Relaxed surfaces of Ti2FeRu2Rh3B2 (Pbam)

Miller indices refer to the conventional cell with roughly a = 9.1 Å, b = 9.2 Å, c = 3.0 Å. A slab's termination, or an adsorbate's site, needn't be the most stable one. Unless it was free, the lattice is the bulk crystal's, which may come from another functional.

A (010) slab (8 B, 4 Fe, 12 Rh, 8 Ru and 8 Ti atoms, net moment 17.4 μB), relaxed in r2SCAN with the first 20 atoms held:
40
Lattice="2.9922 0 0 0 9.045 0 0 0 32.472" pbc="T T F"
Fe 0 0 11.956
Rh 1.496 4.523 11.956
Rh 1.496 1.94 12.609
B 0 3.411 13.142
Ti 0 6.124 13.604
Ru 1.496 8.395 13.931
Ru 1.496 3.873 14.588
Ti 0 1.602 14.914
B 0 7.933 15.377
Rh 1.496 6.463 15.909
Rh 1.496 0 16.563
Fe 0 4.523 16.563
Rh 1.496 2.583 17.216
B 0 1.112 17.748
Ti 0 7.443 18.211
Ru 1.496 5.172 18.537
Ru 1.496 0.65 19.194
Ti 0 2.921 19.521
B 0 5.634 19.983
Rh 1.496 7.105 20.516
Fe 0 4.61 7.393
Rh 1.496 8.853 7.498
Rh 1.496 2.663 8.162
B 0 1.065 8.433
Ti 0 7.507 9.092
Ru 1.496 5.24 9.303
Ru 1.496 0.669 10.001
Ti 0 2.854 10.346
B 0 5.641 10.79
Rh 1.496 7.106 11.341
Rh 1.496 4.522 21.166
Fe 0 9.036 21.206
Rh 1.496 1.953 21.776
B 0 3.463 22.418
Ti 0 6.13 22.672
Ru 1.496 8.565 23.312
Ru 1.496 3.852 23.817
Ti 0 1.596 23.939
B 0 7.687 24.502
Rh 1.496 6.299 24.824

A (010) slab (8 B, 4 Fe, 12 Rh, 8 Ru and 8 Ti atoms, net moment 17.4 μB), relaxed in r2SCAN with the first 22 atoms held:
40
Lattice="2.9922 0 0 0 9.045 0 0 0 33.1251" pbc="T T F"
Fe 0 0 11.956
Rh 1.496 4.523 11.956
Rh 1.496 1.94 12.609
B 0 3.411 13.142
Ti 0 6.124 13.604
Ru 1.496 8.395 13.931
Ru 1.496 3.873 14.588
Ti 0 1.602 14.914
B 0 7.933 15.377
Rh 1.496 6.463 15.909
Rh 1.496 0 16.563
Fe 0 4.523 16.563
Rh 1.496 2.583 17.216
B 0 1.112 17.748
Ti 0 7.443 18.211
Ru 1.496 5.172 18.537
Ru 1.496 0.65 19.194
Ti 0 2.921 19.521
B 0 5.634 19.983
Rh 1.496 7.105 20.516
Fe 0 0 21.169
Rh 1.496 4.523 21.169
Fe 0 4.638 7.388
Rh 1.496 2.687 8.234
B 0 1.261 8.655
Ti 0 7.448 9.165
Ru 1.496 5.269 9.287
Ru 1.496 0.472 9.851
Ti 0 2.908 10.43
B 0 5.615 10.799
Rh 1.496 7.091 11.356
Rh 1.496 1.948 21.781
B 0 3.444 22.446
Ti 0 6.172 22.756
Ru 1.496 8.386 23.11
Ru 1.496 3.873 23.818
Ti 0 1.52 23.983
B 0 7.937 24.689
Rh 1.496 6.37 24.852
Rh 1.496 0.198 25.591

A (100) slab (8 B, 4 Fe, 12 Rh, 8 Ru and 8 Ti atoms, net moment 17 μB), relaxed in r2SCAN with the first 20 atoms held:
40
Lattice="2.9922 0 0 0 9.2126 0 0 0 32.2998" pbc="T T F"
Ti 0 7.564 11.873
Rh 1.496 5.259 12.211
Rh 1.496 0.653 12.853
Ti 0 2.958 13.191
B 0 5.792 13.682
Ru 1.496 7.238 14.143
Fe 0 0 14.793
Rh 1.496 4.606 14.793
Ru 1.496 1.975 15.443
B 0 3.421 15.905
Ti 0 6.254 16.395
Rh 1.496 8.559 16.733
Rh 1.496 3.953 17.376
Ti 0 1.648 17.714
B 0 8.027 18.204
Ru 1.496 6.581 18.666
Rh 1.496 0 19.316
Fe 0 4.606 19.316
Ru 1.496 2.631 19.965
B 0 1.186 20.427
Rh 1.496 8.23 7.586
Ti 0 6.046 7.677
Rh 1.496 3.927 8.338
Ti 0 1.855 8.837
B 0 8.117 9.042
Ru 1.496 6.622 9.728
Rh 1.496 0.062 10.184
Fe 0 4.603 10.233
Ru 1.496 2.648 10.959
B 0 1.158 11.388
Ti 0 7.598 20.923
Rh 1.496 5.246 21.264
Rh 1.496 0.675 21.905
Ti 0 3.045 22.194
B 0 5.859 22.788
Ru 1.496 7.334 22.989
Rh 1.496 4.669 23.897
Fe 0 9.147 23.969
Ru 1.496 1.993 24.267
B 0 3.32 24.581

A (110) slab (8 B, 4 Fe, 12 Rh, 8 Ru and 8 Ti atoms, net moment 16.1 μB), relaxed in r2SCAN with the first 14 atoms held:
40
Lattice="2.9922 0 0 0 12.9106 0 0 0 27.3698" pbc="T T F"
B 0 11.13 12.143
Ti 0 0.752 12.192
Rh 1.496 3.05 12.18
Ti 0 5.348 12.169
B 0 7.88 12.218
Rh 1.496 9.505 12.18
Ru 1.496 7.172 13.56
Rh 1.496 11.781 13.566
B 0 2.983 13.804
Ru 1.496 1.628 14.487
Rh 1.496 4.393 14.481
Ti 0 9.451 14.478
Fe 0 6.218 15.407
Fe 0 12.674 15.407
B 0 9.543 7.629
Ti 0 3.207 8.245
Ru 1.496 8.237 8.226
Rh 1.496 10.906 8.157
Fe 0 6.229 8.801
Fe 0 12.865 8.833
Rh 1.496 1.713 9.839
Ru 1.496 4.473 9.858
Ti 0 9.542 9.969
B 0 3.098 10.635
Rh 1.496 7.168 10.787
Ru 1.496 11.895 10.786
Rh 1.496 8.055 16.326
Ru 1.496 10.784 16.297
Ti 0 2.987 16.409
Rh 1.496 0.745 17.193
Ru 1.496 5.199 17.209
B 0 9.45 17.175
Ti 0 7.115 18.377
Ti 0 11.712 18.402
Rh 1.496 2.941 18.707
B 0 4.578 18.691
Rh 1.496 9.39 18.705
B 0 1.282 18.776
Ru 1.496 0.187 19.802
Rh 1.496 5.663 19.82

A (210) slab (12 B, 6 Fe, 18 Rh, 12 Ru and 12 Ti atoms, net moment 25.3 μB), relaxed in r2SCAN with the first 20 atoms held:
60
Lattice="2.9922 0 0 0 20.5255 0 0 0 26.1373" pbc="T T F"
Ru 1.496 8.627 11.41
Rh 1.496 11.555 11.41
B 0 4.425 11.511
B 0 19.802 11.477
Ru 1.496 18.301 11.699
Rh 1.496 5.979 11.986
Fe 0 16.242 11.986
Ru 1.496 14.182 12.273
B 0 7.533 12.461
B 0 12.681 12.496
Rh 1.496 0.403 12.562
Ru 1.496 3.33 12.562
Ti 0 9.921 13.304
Ti 0 19.008 13.881
Fe 0 1.844 14.016
Rh 1.496 7.703 14.017
Rh 1.496 12.107 14.016
Rh 1.496 16.51 14.015
Ti 0 5.205 14.15
Ti 0 14.292 14.728
Rh 1.496 19.748 7.468
B 0 7.466 7.648
Ru 1.496 17.111 7.559
Fe 0 3.937 7.793
Ru 1.496 6.041 7.827
B 0 12.786 7.803
Rh 1.496 14.288 7.867
B 0 0.485 8.174
B 0 15.88 8.303
Ru 1.496 1.978 8.418
Rh 1.496 8.656 8.479
Ru 1.496 11.673 8.596
Ti 0 18.227 9.252
Rh 1.496 4.277 9.946
Ti 0 6.753 9.884
Fe 0 10.11 9.932
Rh 1.496 15.939 9.966
Rh 1.496 20.369 9.976
Ti 0 13.544 10.079
Ti 0 2.028 10.616
Ru 1.496 0.352 15.458
Rh 1.496 3.279 15.474
B 0 11.606 15.533
B 0 16.689 15.54
Ru 1.496 10.041 15.71
Rh 1.496 18.246 16.042
Fe 0 7.968 16.088
Ru 1.496 5.883 16.308
B 0 19.817 16.622
B 0 4.299 16.7
Rh 1.496 12.625 16.716
Ru 1.496 15.608 16.698
Ti 0 1.714 17.201
Ti 0 10.488 17.75
Ti 0 17.426 17.991
Rh 1.496 3.867 18.143
Rh 1.496 8.325 18.069
Fe 0 14.166 18.124
Rh 1.496 19.979 18.07
Ti 0 6.164 18.427

A (310) slab (16 B, 8 Fe, 24 Rh, 16 Ru and 16 Ti atoms, net moment 33.4 μB), relaxed in r2SCAN with the first 29 atoms held:
80
Lattice="2.9922 0 0 0 29.0801 0 0 0 25.7464" pbc="T T F"
Ti 0 0.338 10.825
Rh 1.496 2.831 11.041
B 0 20.259 10.968
Rh 1.496 16.129 11.448
Ru 1.496 24.434 11.455
Rh 1.496 7.191 11.656
Rh 1.496 21.731 11.656
Ru 1.496 19.028 11.857
Rh 1.496 27.333 11.864
Rh 1.496 11.552 12.27
B 0 23.204 12.343
Ti 0 14.044 12.486
Ti 0 9.256 12.665
Ru 1.496 0.734 13.085
Fe 0 2.813 13.088
Ru 1.496 4.892 13.092
B 0 6.41 13.081
Fe 0 17.353 13.088
B 0 28.297 13.096
Ti 0 25.451 13.511
Ti 0 20.663 13.691
B 0 11.503 13.833
Rh 1.496 23.155 13.907
Rh 1.496 7.374 14.313
Ru 1.496 15.679 14.32
Rh 1.496 12.976 14.521
Rh 1.496 27.516 14.521
Ru 1.496 10.273 14.722
Rh 1.496 18.578 14.729
Fe 0 20.324 7.226
Fe 0 5.822 7.358
Ru 1.496 22.38 7.547
B 0 16.878 7.632
Ru 1.496 18.248 7.622
B 0 23.825 7.573
Ti 0 13.565 8.095
Ti 0 9.295 8.179
Rh 1.496 11.468 8.179
B 0 29.062 8.458
Rh 1.496 15.725 8.597
Rh 1.496 24.872 8.561
Rh 1.496 1.458 8.743
Ru 1.496 4.325 8.756
Rh 1.496 7.145 8.893
Ru 1.496 27.84 9.075
B 0 2.942 9.406
Rh 1.496 20.315 9.397
Ti 0 22.787 9.683
Ti 0 17.98 9.865
B 0 7.936 10.249
Fe 0 11.549 10.196
B 0 15.194 10.179
Fe 0 26.112 10.198
Ru 1.496 9.492 10.306
Ru 1.496 13.634 10.284
Ti 0 5.116 10.693
Rh 1.496 2.782 15.155
Ti 0 5.179 15.344
B 0 14.435 15.312
Ti 0 0.481 15.475
Ru 1.496 21.033 15.918
Ru 1.496 25.208 15.883
Fe 0 23.136 15.994
B 0 26.834 16.022
Fe 0 8.655 16.118
B 0 19.408 16.093
Ti 0 16.771 16.225
Ti 0 11.869 16.439
B 0 2.559 16.842
Rh 1.496 14.5 16.774
Ru 1.496 6.745 16.998
Rh 1.496 27.624 17.247
Ru 1.496 1.183 17.349
Rh 1.496 4.076 17.471
Rh 1.496 10.261 17.481
Rh 1.496 18.784 17.461
B 0 5.568 17.717
Rh 1.496 23.168 18.008
Ti 0 25.401 17.967
Ti 0 21.017 18.053

A (120) slab (12 B, 6 Fe, 18 Rh, 12 Ru and 12 Ti atoms, net moment 24.6 μB), relaxed in r2SCAN with the first 26 atoms held:
60
Lattice="2.9922 0 0 0 20.3008 0 0 0 27.3007" pbc="T T F"
Ti 0 7.23 11.455
Fe 0 3.879 11.598
Ru 1.496 9.682 11.6
Rh 1.496 14.03 11.598
Ru 1.496 18.377 11.596
Ti 0 0.529 11.741
Ti 0 11.854 12.34
Ru 1.496 2.404 13.063
Rh 1.496 5.312 13.06
B 0 9.438 13.098
B 0 14.482 13.159
Rh 1.496 16.035 13.352
Rh 1.496 7.909 13.65
Fe 0 18.06 13.65
Rh 1.496 20.085 13.949
B 0 1.337 14.142
B 0 6.381 14.203
Rh 1.496 10.507 14.24
Ru 1.496 13.415 14.238
Ti 0 3.964 14.961
Ti 0 15.29 15.559
Rh 1.496 1.789 15.703
Ru 1.496 6.136 15.7
Fe 0 11.939 15.703
Ru 1.496 17.743 15.705
Ti 0 8.589 15.846
Ru 1.496 1.637 7.55
Rh 1.496 5.652 7.545
Ti 0 19.516 7.609
Ti 0 3.823 8.441
B 0 6.407 8.941
Rh 1.496 17.562 8.888
B 0 1.389 8.965
Ru 1.496 14.944 9.147
Rh 1.496 7.93 9.386
Fe 0 10.033 9.47
Rh 1.496 20.161 9.588
B 0 13.622 9.819
Rh 1.496 12.037 9.962
B 0 18.526 10.033
Rh 1.496 2.423 10.199
Ru 1.496 5.355 10.176
Ti 0 16.156 10.883
Ti 0 19.955 16.409
Rh 1.496 13.406 17.12
B 0 17.538 17.203
Rh 1.496 3.814 17.319
B 0 2.289 17.447
Ru 1.496 10.576 17.375
Rh 1.496 15.978 17.718
Fe 0 5.79 17.838
Rh 1.496 7.902 17.917
B 0 9.365 18.132
Ru 1.496 0.977 18.212
B 0 14.456 18.315
Rh 1.496 18.507 18.477
Ti 0 12.096 18.899
Ru 1.496 14.202 19.747
Ti 0 16.545 19.735
Fe 0 20.034 19.811

A (130) slab (16 B, 8 Fe, 24 Rh, 16 Ru and 16 Ti atoms, net moment 34.8 μB), relaxed in r2SCAN with the first 32 atoms held:
80
Lattice="2.9922 0 0 0 28.6563 0 0 0 26.4718" pbc="T T F"
Fe 0 5.603 11.087
B 0 16.32 11.113
Rh 1.496 17.884 11.081
Fe 0 19.931 11.087
Rh 1.496 21.978 11.092
B 0 23.542 11.06
Ti 0 26.261 11.495
Ti 0 2.308 11.709
B 0 11.319 11.775
Ru 1.496 28.516 11.916
Rh 1.496 7.23 12.329
Ru 1.496 15.418 12.333
Rh 1.496 9.886 12.541
Rh 1.496 24.214 12.541
Ru 1.496 4.353 12.748
Rh 1.496 12.541 12.752
Ru 1.496 19.912 13.166
B 0 8.452 13.306
Ti 0 17.464 13.373
Ti 0 22.167 13.586
Rh 1.496 1.887 14
B 0 3.451 13.968
Fe 0 14.168 13.995
B 0 24.885 14.021
Rh 1.496 26.449 13.989
Fe 0 28.496 13.995
Ti 0 6.169 14.403
Ti 0 10.873 14.616
B 0 19.884 14.683
Ru 1.496 8.425 14.823
Rh 1.496 15.795 15.237
Ru 1.496 23.983 15.241
Ru 1.496 2.745 7.401
Ti 0 0.435 7.726
Ti 0 4.95 7.942
Fe 0 11.295 8.081
Fe 0 25.582 8.141
B 0 7.766 8.355
Rh 1.496 9.224 8.362
Rh 1.496 13.368 8.41
B 0 14.734 8.479
Ti 0 18.046 8.845
B 0 2.703 8.854
Ti 0 22.24 8.927
Ru 1.496 20.055 9.042
Ru 1.496 6.648 9.232
Rh 1.496 27.271 9.326
Rh 1.496 15.827 9.458
Rh 1.496 1.264 9.653
Ru 1.496 24.411 9.789
Rh 1.496 3.9 9.906
Ru 1.496 11.318 10.234
B 0 28.486 10.391
Ti 0 8.904 10.544
Ti 0 13.64 10.751
Rh 1.496 4.155 15.398
Rh 1.496 18.422 15.421
Ru 1.496 12.908 15.611
Rh 1.496 21.125 15.6
Ru 1.496 28.445 16.083
B 0 17.034 16.316
Ti 0 26.111 16.258
Ti 0 2.178 16.488
Rh 1.496 6.385 16.734
Rh 1.496 10.484 16.765
Fe 0 8.42 16.997
B 0 12.057 16.992
Fe 0 22.603 17.029
B 0 4.887 17.106
Ti 0 14.681 17.135
Ti 0 19.489 17.423
Ru 1.496 16.885 17.734
B 0 28.569 17.669
Ru 1.496 3.718 17.961
Rh 1.496 24.404 18.015
Rh 1.496 12.979 18.27
Rh 1.496 1.15 18.401
Ru 1.496 21.046 18.406
Rh 1.496 27.051 18.413
B 0 25.608 18.644

A (230) slab (20 B, 10 Fe, 30 Rh, 20 Ru and 20 Ti atoms, net moment 39.9 μB), relaxed in r2SCAN with the first 51 atoms held:
100
Lattice="2.9922 0 0 0 32.7994 0 0 0 29.6661" pbc="T T F"
B 0 12.125 11.819
B 0 20.293 11.797
Ti 0 31.765 11.877
Fe 0 2.308 12.154
Rh 1.496 18.708 12.154
Ti 0 5.65 12.431
B 0 17.122 12.511
B 0 25.29 12.489
Ru 1.496 8.065 12.883
Rh 1.496 26.806 12.875
Ti 0 14.63 12.961
Rh 1.496 21.211 13.064
Ru 1.496 0.661 13.423
Rh 1.496 12.378 13.424
Ru 1.496 24.096 13.426
Fe 0 28.778 13.424
Rh 1.496 3.546 13.784
Ti 0 10.127 13.888
Ru 1.496 16.692 13.966
Rh 1.496 30.75 13.974
B 0 7.635 14.338
Ti 0 19.107 14.417
B 0 32.266 14.359
Rh 1.496 6.049 14.695
Fe 0 22.449 14.695
B 0 12.632 15.03
Ti 0 25.791 14.972
B 0 4.464 15.051
Rh 1.496 14.148 15.415
Ru 1.496 28.206 15.423
Ti 0 1.971 15.501
Rh 1.496 8.553 15.605
Ru 1.496 11.438 15.966
Fe 0 16.12 15.965
Ru 1.496 20.802 15.963
Rh 1.496 32.52 15.965
Rh 1.496 23.687 16.325
Ti 0 30.268 16.428
Ru 1.496 4.034 16.506
Rh 1.496 18.092 16.514
B 0 19.608 16.9
B 0 27.776 16.879
Ti 0 6.449 16.958
Fe 0 9.791 17.235
Rh 1.496 26.191 17.235
Ti 0 13.133 17.512
B 0 24.605 17.592
B 0 32.773 17.57
Rh 1.496 1.49 17.956
Ru 1.496 15.548 17.964
Ti 0 22.113 18.042
Ti 0 30.918 7.602
Ru 1.496 0.533 7.859
Fe 0 21.28 8.368
Ru 1.496 26.195 8.587
Rh 1.496 28.827 8.641
Ti 0 2.491 8.951
Rh 1.496 23.198 9.058
B 0 24.811 9.115
B 0 0.074 9.242
Rh 1.496 31.318 9.66
B 0 29.646 9.89
B 0 5.151 10.067
Ti 0 18.312 10.133
Ru 1.496 20.597 10.263
Ti 0 27.213 10.445
Rh 1.496 6.577 10.463
Rh 1.496 1.009 10.563
Ru 1.496 3.851 10.651
Fe 0 8.673 10.81
Rh 1.496 25.008 10.914
Ru 1.496 13.571 11.152
Rh 1.496 16.229 11.207
Ti 0 22.83 11.352
Ru 1.496 29.327 11.422
Rh 1.496 10.566 11.585
Rh 1.496 28.593 18.28
Ru 1.496 31.37 18.32
Ru 1.496 8.156 18.471
Rh 1.496 19.899 18.477
Fe 0 3.435 18.591
Rh 1.496 11.056 18.816
Rh 1.496 5.501 18.922
Ti 0 17.673 18.947
Ru 1.496 24.225 19.073
Ti 0 26.402 19.309
B 0 15.145 19.423
B 0 6.947 19.557
Rh 1.496 13.528 19.742
Fe 0 29.958 19.769
B 0 11.911 20.158
Rh 1.496 21.803 20.229
B 0 20.28 20.276
Ti 0 9.43 20.376
Rh 1.496 15.969 20.8
Ru 1.496 18.813 20.86
Rh 1.496 7.51 21.04
Ru 1.496 11.551 21.551
Ti 0 13.857 21.808
Fe 0 17.368 22.271

A (111) slab (16 B, 8 Fe, 24 Rh, 16 Ru and 16 Ti atoms, net moment 32.2 μB), relaxed in r2SCAN with the first 30 atoms held:
80
Lattice="9.5271 0 0 0.9397 9.6406 0 0 0 25.369" pbc="T T F"
Ti 9.168 1.004 10.837
Ti 6.127 4.451 10.846
B 4.409 6.312 10.826
B 2.299 8.784 10.857
Rh 4.726 1.924 11.231
Ru 7.501 9.495 11.229
B 8.703 3.758 11.525
Ru 3.501 4.555 11.618
Rh 9.959 7.992 11.616
Ti 4.875 8.975 11.808
Fe 2.414 2.309 12.199
Rh 7.178 2.309 12.199
Rh 2.884 7.129 12.199
Fe 7.648 7.129 12.199
Ti 0.893 5.284 12.59
Ru 1.328 0.063 12.779
Rh 5.336 6.266 12.782
B 5.653 0.86 12.873
Rh 9.63 2.694 13.166
Ru 7.795 4.763 13.169
B 3.47 5.475 13.54
Ti 8.229 0.167 13.551
Ti 5.187 3.614 13.561
B 1.359 7.947 13.572
Rh 3.786 1.087 13.946
Ru 6.561 8.658 13.943
B 7.763 2.921 14.239
Ru 2.561 3.718 14.333
Rh 9.02 7.155 14.331
Ti 3.935 8.138 14.523
Ru 3.223 1.604 7.549
B 7.433 2.403 7.634
Rh 7.051 8.015 7.564
Rh 1.947 4.339 7.858
Ru 9.65 6.393 7.894
Ti 0.81 1.995 8.247
B 5.374 7.145 8.191
B 3.245 9.602 8.168
Ti 7.329 5.5 8.271
Ru 7.642 0.713 8.62
Rh 5.722 2.852 8.576
B 9.639 4.546 8.727
Ti 4.793 0.218 8.927
Ru 4.596 5.377 8.963
Rh 1.395 8.937 8.955
Fe 3.378 3.169 9.449
Rh 8.17 3.212 9.479
Rh 3.88 8.009 9.5
Fe 8.618 7.982 9.459
Ti 1.886 6.196 9.76
Ru 2.286 0.926 10.122
B 6.568 1.68 10.112
Rh 6.308 7.138 10.142
Rh 1.065 3.56 10.496
Ru 8.774 5.62 10.494
Rh 6.246 1.477 14.849
Fe 1.447 1.464 14.92
Rh 2.001 6.343 14.891
Fe 6.683 6.294 14.908
Ti 9.521 4.44 15.312
Rh 4.391 5.31 15.533
B 4.691 0.009 15.644
Ru 1.233 8.874 15.55
Rh 8.623 1.815 15.946
Ru 6.818 3.903 15.915
Ti 4.113 2.663 16.218
Ti 8.114 8.861 16.2
B 2.647 4.608 16.448
B 9.917 7.211 16.484
Rh 2.753 0.161 16.606
Ru 5.439 7.695 16.577
B 6.75 2.133 16.948
Ru 1.554 2.863 16.924
Rh 8.05 6.275 16.92
Ti 3.001 7.249 17.108
Rh 5.435 0.711 17.429
Rh 1.097 5.526 17.435
Fe 0.568 0.667 17.642
Fe 5.793 5.5 17.646
Ti 8.654 3.743 17.762
